Relaxed structures: amorphous Ni46Fe31B15Cu8

A learned potential made each cell by melting and quenching, and DFT then relaxed it at 0 K.

A cell of the glass, with its volume free (B14Cu8Fe30Ni45), relaxed in r2SCAN:
97
Lattice="10.0448 0 0 0 10.0448 0 0 0 10.0448" pbc="T T T"
Cu 3.98 4.135 0.139
Fe 6.047 5.466 0.114
Ni 0.243 7.297 0.053
Fe 7.973 1.539 0.739
Ni 4.394 1.795 0.65
Fe 1.583 4.597 0.733
Ni 7.953 7.074 0.653
B 2.867 0.48 0.768
Fe 2.41 8.441 0.836
Ni 4.763 9.424 0.793
Ni 6.306 3.359 1.138
Fe 9.263 4.953 1.072
Fe 0.035 2.546 1.173
Ni 3.414 6.316 1.283
Ni 7.146 9.368 1.504
Ni 5.678 7.25 1.601
Ni 1.183 0.518 1.877
Ni 9.695 8.705 1.935
Fe 2.495 2.614 2.079
Ni 1.101 6.669 2.187
B 9.171 6.795 2.178
B 3.943 8.187 2.153
Ni 7.259 5.448 2.392
Ni 6.265 1.289 2.463
B 4.773 2.601 2.458
Fe 4.777 4.86 2.54
B 0.584 4 2.591
Fe 3.674 0.521 2.72
Ni 8.32 3.232 2.709
Ni 8.736 0.679 2.878
Ni 2.409 4.874 3.041
Fe 7.576 7.838 3.27
Fe 2.005 8.714 3.253
Ni 5.405 8.965 3.3
Ni 0.368 2.213 3.512
Ni 9.444 5.353 3.572
Ni 3.689 7.012 3.675
B 0.331 9.992 3.81
B 7.084 9.992 3.777
Fe 6.172 3.552 3.94
Fe 3.585 3.031 4.135
Ni 5.873 6.432 4.103
Fe 9.795 7.691 4.161
B 7.591 5.414 4.436
Ni 5.045 1.208 4.532
Cu 2.136 1.043 4.626
Ni 1.589 6.421 4.597
Ni 7.47 1.622 4.839
Fe 1.014 4.029 4.835
Cu 3.783 9.137 5.045
Ni 8.7 9.525 5.091
Ni 8.538 3.767 5.198
Ni 3.748 5.207 5.262
Ni 6.31 9.282 5.509
B 2.926 7.311 5.627
Fe 1.23 8.969 5.603
Fe 9.873 1.468 5.716
Ni 7.636 7.095 5.737
Fe 6.116 5.053 6.012
Ni 9.753 5.903 6.085
B 6.813 3.14 6.174
Ni 4.787 3.183 6.161
Fe 4.955 7.242 6.227
Ni 2.459 3.079 6.29
B 9.386 8.003 6.267
Ni 3.655 0.86 6.56
Cu 5.973 1.329 6.837
Fe 1.972 5.548 6.805
Ni 8.141 2.195 7.237
Fe 0.15 3.443 7.212
B 6.694 8.136 7.184
Fe 8.065 4.78 7.332
Ni 2.995 8.383 7.322
Ni 9.834 9.68 7.39
Fe 1.589 1.262 7.488
Ni 7.572 9.851 7.634
Cu 0.844 7.575 7.722
Ni 5.147 9.291 7.699
Cu 4.255 5.133 7.853
Ni 6.383 6.342 8.031
Fe 8.536 7.41 8.132
Fe 3.982 2.421 8.31
Ni 6.089 3.504 8.396
Ni 2.154 3.945 8.514
Fe 0.03 5.405 8.698
Ni 3.368 0.131 8.937
Ni 9.663 1.549 8.966
Cu 2.334 6.343 9.17
Cu 4.378 7.455 9.238
Fe 6.204 1.066 9.291
B 8.037 5.642 9.28
B 0.374 3.429 9.382
Ni 8.317 3.573 9.438
Fe 6.537 8.469 9.424
Fe 1.052 9.647 9.432
Fe 8.759 9.345 9.725
Ni 1.936 1.97 9.84

A cell of the glass, with its volume free (B16Cu8Fe32Ni47), relaxed in r2SCAN:
103
Lattice="10.2337 0 0 0 10.2337 0 0 0 10.2337" pbc="T T T"
Ni 9.642 4.738 0.03
Fe 4.641 7.511 0.006
Fe 6.859 1.419 0.344
Ni 7.111 3.944 0.279
Fe 7.69 6.534 0.266
Cu 3.144 4.226 0.523
Fe 2.845 1.709 0.617
Ni 5.235 5.269 0.574
Ni 1.065 3.173 0.718
Ni 4.286 9.92 0.693
Fe 2.177 8.052 0.831
Fe 6.476 8.965 0.818
Ni 9.022 2.425 0.873
Ni 4.985 2.76 1.136
Ni 10.03 6.986 1.334
Ni 0.234 9.349 1.298
B 2.275 10.07 1.389
B 8.607 8.553 1.535
Ni 3.352 6.268 1.754
Ni 8.261 0.29 1.882
B 6.722 5.228 1.93
Ni 0.897 1.269 2.11
Ni 8.643 4.642 2.073
Ni 1.204 5.075 2.052
Ni 5.6 6.994 2.284
Ni 5.744 0.768 2.387
Fe 7.129 2.847 2.588
Fe 7.877 6.991 2.605
Fe 3.885 8.622 2.687
Ni 3.42 0.848 2.848
Fe 2.69 3.172 2.79
Ni 4.954 4.57 2.891
Ni 0.049 3.229 3.143
B 4.876 2.487 3.22
Cu 6.852 9.052 3.215
B 2.77 5.239 3.332
Fe 1.586 7.105 3.31
Ni 9.513 8.612 3.34
Fe 1.503 9.506 3.344
Fe 9.769 5.893 3.635
Cu 9.297 1.09 3.85
Fe 7.284 5.331 4.058
Ni 3.843 6.665 4.256
Ni 1.572 1.668 4.352
Fe 6.788 1.081 4.554
B 8.416 7.237 4.635
Ni 5.013 9.702 4.564
Fe 8.415 3.306 4.666
Fe 1.283 4.567 4.728
Ni 5.885 3.341 4.806
B 5.362 5.327 4.768
Fe 3.615 4.136 4.925
Fe 6.199 7.333 4.883
Ni 4.099 1.754 4.972
B 2.271 8.142 4.951
Ni 8.195 9.219 5.175
Ni 2.766 10.046 5.199
Ni 0.141 7.605 5.375
Fe 0.247 10.013 5.464
Cu 9.37 5.298 5.938
Fe 0.101 2.543 5.951
Fe 2.16 6.397 6.155
Ni 8.407 1.145 6.286
Cu 4.039 8.25 6.29
Ni 2.357 2.675 6.352
B 6.947 2.763 6.373
Ni 6.845 4.904 6.403
Ni 4.546 5.837 6.509
Ni 6.379 9.127 6.612
Fe 5.617 1.104 6.73
Ni 8.056 7.223 6.679
B 2.967 4.485 6.904
B 6.08 7.064 6.968
Fe 1.636 8.871 7.023
Ni 4.67 3.4 7.224
Ni 8.607 3.419 7.235
Cu 3.277 0.731 7.299
Ni 1.064 4.52 7.365
Fe 8.991 9.337 7.476
Ni 0.761 0.834 7.629
Cu 0.258 6.757 7.652
B 4.679 7.17 8.117
Ni 6.637 2.796 8.432
Fe 8.358 5.468 8.392
Ni 4.593 9.247 8.475
Fe 8.719 1.289 8.644
Ni 3.546 5.258 8.649
Fe 5.972 5.482 8.599
Ni 2.735 7.557 8.618
Ni 6.716 0.121 8.677
Fe 2.532 2.852 8.718
B 8.791 7.606 8.726
Fe 6.72 7.943 8.745
Ni 0.149 2.956 8.804
Cu 4.686 1.517 9.16
B 8.48 3.344 9.267
Ni 0.455 8.474 9.264
B 4.948 3.701 9.408
Fe 2.474 9.988 9.364
B 9.865 6.574 9.63
Ni 1.509 5.92 9.922
Ni 8.572 9.367 9.918
Fe 0.473 0.868 10.038

A cell of the glass, with its volume free (B14Cu8Fe30Ni45), relaxed in r2SCAN:
97
Lattice="10.05 0 0 0 10.05 0 0 0 10.05" pbc="T T T"
Ni 5.646 3.041 0.078
Fe 3.158 0.66 0.278
Ni 1.22 2.07 0.359
Ni 9.168 1.114 0.58
B 4.407 7.008 0.551
Ni 6.475 7.042 0.711
Fe 2.669 8.233 0.737
Fe 8.305 8.708 0.709
Fe 8.76 5.882 0.949
Fe 5.098 9.119 0.92
Ni 3.425 3.22 1.022
Ni 5.024 5.161 1.093
Ni 1.063 6.367 1.407
Fe 1.326 4.165 1.547
Fe 7.094 0.506 1.553
Ni 7.712 3.146 1.61
Ni 1.006 9.789 1.594
Ni 4.854 1.372 1.706
B 9.751 2.737 1.805
B 6.898 5.021 1.922
B 6.69 8.501 2.162
Ni 3.168 5.93 2.266
B 9.2 9.953 2.272
Fe 9.69 7.808 2.411
Fe 2.156 1.682 2.495
Ni 5.49 3.416 2.602
Ni 3.349 9.72 2.584
Fe 4.838 7.485 2.658
Ni 7.442 6.764 2.986
B 6.57 1.812 3.063
Fe 9.101 4.912 3.073
Fe 1.981 7.873 3.171
Ni 8.781 1.561 3.269
Ni 3.146 3.854 3.394
Fe 5.592 9.775 3.5
Ni 0.65 3.165 3.656
Fe 5.581 5.45 3.66
Fe 7.904 9.11 3.731
Ni 1.274 5.596 3.78
Ni 4.284 1.701 4.02
Ni 0.277 9.568 4.052
Cu 7.416 3.493 4.157
B 2.404 2.337 4.501
Ni 9.409 6.997 4.587
Ni 3.749 8.37 4.596
Cu 2.446 0.288 4.831
Fe 3.486 5.928 4.834
Ni 6.641 1.374 5.013
Ni 5.956 7.542 4.971
Cu 5.028 3.662 5.215
Fe 7.496 5.582 5.438
Fe 9.738 4.69 5.488
B 6.677 9.483 5.452
Fe 2.024 4.039 5.628
Fe 1.619 7.522 5.557
Fe 8.823 0.424 5.718
Fe 0.555 1.982 5.734
B 9.862 8.529 5.872
B 5.377 5.654 5.969
Ni 7.954 8.141 6.138
Ni 4.803 9.932 6.084
Ni 3.3 2.103 6.294
Ni 8.182 2.779 6.419
B 2.911 8.912 6.417
Fe 4.159 7.241 6.737
Ni 1.056 9.79 6.739
B 6.029 8.577 6.937
Fe 5.54 2.108 7.13
Ni 9.801 6.801 7.054
Ni 7.085 0.356 7.321
Cu 3.89 4.476 7.261
Fe 1.866 5.785 7.292
Ni 6.535 6.684 7.347
Ni 6.275 4.264 7.354
Cu 0.302 3.647 7.604
Cu 8.469 4.909 7.729
Cu 3.33 0.198 7.918
Ni 9.409 1.323 8.03
Ni 1.671 1.855 8.013
Cu 9.14 9.004 8.092
Ni 2.086 7.994 8.151
Ni 3.836 2.442 8.714
Fe 4.438 8.321 8.838
Fe 7.573 2.482 8.88
Ni 5.019 5.94 8.895
Ni 6.742 8.682 8.878
Ni 8.295 6.909 8.978
Ni 2.048 3.951 9.162
Ni 0.368 5.657 9.181
Fe 1.065 9.961 9.24
B 7.829 0.353 9.298
Fe 5.615 0.79 9.322
B 4.042 4.307 9.469
Fe 7.071 4.868 9.685
Ni 2.804 6.098 9.722
Ni 0.312 7.877 9.936
Ni 9.43 3.62 9.974

A cell of the glass, with its volume free (B16Cu8Fe32Ni47), relaxed in r2SCAN:
103
Lattice="10.2345 0 0 0 10.2345 0 0 0 10.2345" pbc="T T T"
Fe 7.49 4.867 0.094
Fe 1.251 5.037 0.115
Cu 2.347 0.401 0.165
Ni 2.182 2.899 0.211
Ni 4.782 0.526 0.33
Ni 8.553 2.673 0.265
Ni 5.463 2.973 0.253
B 0.221 3.197 0.495
Ni 4.813 7.874 0.456
Fe 2.739 6.691 0.811
Fe 5.316 5.397 0.901
Ni 1.165 8.599 1.072
Fe 6.963 1.326 1.243
Fe 8.711 8.369 1.249
Cu 9.407 0.38 1.284
Ni 6.494 9.295 1.381
Ni 9.452 4.602 1.469
B 8.326 6.29 1.544
B 6.982 3.41 1.576
Ni 3.186 4.559 1.726
Ni 0.943 1.739 1.779
Ni 0.351 6.596 2.017
Ni 3.707 9.136 2.012
Fe 3.483 1.976 2.062
Ni 6.542 7.052 2.105
Ni 5.208 3.808 2.64
B 2.18 7.711 2.595
Ni 5.316 0.661 2.713
Fe 8.987 2.621 2.735
Fe 1.165 3.822 2.689
Ni 4.212 6.74 2.701
Ni 7.441 4.865 2.85
Fe 1.896 10.129 2.78
Fe 0.177 8.636 3.273
Fe 7.856 10.006 3.317
Fe 8.483 7.308 3.493
Fe 6.83 2.31 3.58
B 3.131 3.716 3.567
Ni 2.119 5.926 3.581
Cu 5.473 8.644 3.598
Ni 10.098 0.759 3.737
Cu 9.854 5.264 3.966
Fe 2.074 1.936 4.228
Fe 3.745 0.182 4.394
Fe 3.057 8.108 4.447
Ni 4.518 2.519 4.511
B 6.053 4.127 4.543
Cu 6.189 6.38 4.459
Ni 4.229 5.011 4.555
Ni 0.036 3 4.848
Ni 6.086 0.447 4.994
Fe 8.117 3.855 5.024
Ni 7.184 8.455 5.173
Ni 2.051 4.234 5.345
Cu 0.701 7.118 5.307
Ni 9.357 9.174 5.303
Fe 1.439 9.807 5.344
Ni 8.356 1.289 5.387
B 2.683 6.178 5.558
B 0.164 1.183 5.692
Ni 8.436 6.387 5.716
Ni 4.94 8.787 6.083
Fe 6.37 2.55 6.214
B 3.259 9.75 6.319
Ni 6.419 4.973 6.399
Ni 4.421 6.412 6.444
Fe 4.211 1.324 6.527
Ni 1.742 2.046 6.645
Cu 0.109 5.042 6.607
Ni 2.557 7.978 6.78
B 8.584 8.112 6.81
Fe 3.911 3.962 6.904
B 8.341 4.424 6.934
Fe 7.035 9.923 7.076
Fe 9.516 2.621 7.165
Fe 9.624 0.105 7.344
Ni 6.698 7.407 7.257
B 7.827 1.546 7.501
Ni 0.278 7.675 7.724
Fe 1.838 10.231 7.817
Ni 1.675 3.85 8.142
Fe 8.297 6.026 8.133
Fe 2.516 6.154 8.224
Ni 7.344 3.443 8.348
Ni 4.698 7.703 8.314
Fe 4.175 9.968 8.311
Ni 5.974 1.444 8.545
B 5.252 3.355 8.472
Ni 5.695 5.391 8.592
B 0.439 5.822 8.555
Ni 3.535 2.084 8.687
Ni 8.446 8.501 8.728
Ni 9.612 4.179 8.995
Fe 0.461 1.72 9.176
Fe 2.59 8.414 9.313
Ni 6.241 9.321 9.265
Cu 8.201 0.597 9.359
Ni 3.69 4.416 9.499
Ni 0.19 9.527 9.474
B 4.184 6.344 9.562
B 1.072 7.14 9.646
Fe 6.941 7.149 9.95
Ni 9.462 6.592 10.096
